Relaxed crystal structures

TaOsB (Pmma), relaxed in r2SCAN+rVV10:
{"group": "Pmma", "cell": {"a": 10.928, "b": 3.146, "c": 6.375}, "sites": [["Ta", "2e", 0.25, 0, 0.147], ["Ta", "4i", 0.0434, 0, 0.7819], ["Os", "2f", 0.25, 0.5, 0.8015], ["Os", "4j", 0.124, 0.5, 0.4285], ["B", "2e", 0.25, 0, 0.5522], ["B", "4j", 0.0846, 0.5, 0.0517]]}

Ta7NbW4 (Immm), relaxed in r2SCAN+rVV10:
{"group": "Immm", "cell": {"a": 4.585, "b": 6.474, "c": 13.774}, "sites": [["Ta", "2a", 0, 0, 0], ["Ta", "4h", 0, 0.2488, 0.5], ["Ta", "8l", 0, 0.2506, 0.17], ["Nb", "2d", 0.5, 0, 0.5], ["W", "4i", 0, 0, 0.3332], ["W", "4j", 0.5, 0, 0.1651]]}

Ta2Mo3Si (P63/mmc), relaxed in r2SCAN+rVV10:
{"group": "P6_3/mmc", "cell": {"a": 5.163, "c": 8.368}, "sites": [["Ta", "4f", "1/3", "2/3", 0.0643], ["Mo", "6h", 0.8296, 0.6592, 0.25], ["Si", "2a", 0, 0, 0]]}

Ta2Cr3Si (P63/mmc), relaxed in optB88-vdW:
{"group": "P6_3/mmc", "cell": {"a": 4.851, "c": 8.087}, "sites": [["Ta", "4f", "1/3", "2/3", 0.0653], ["Cr", "6h", 0.8275, 0.655, 0.25], ["Si", "2a", 0, 0, 0]]}
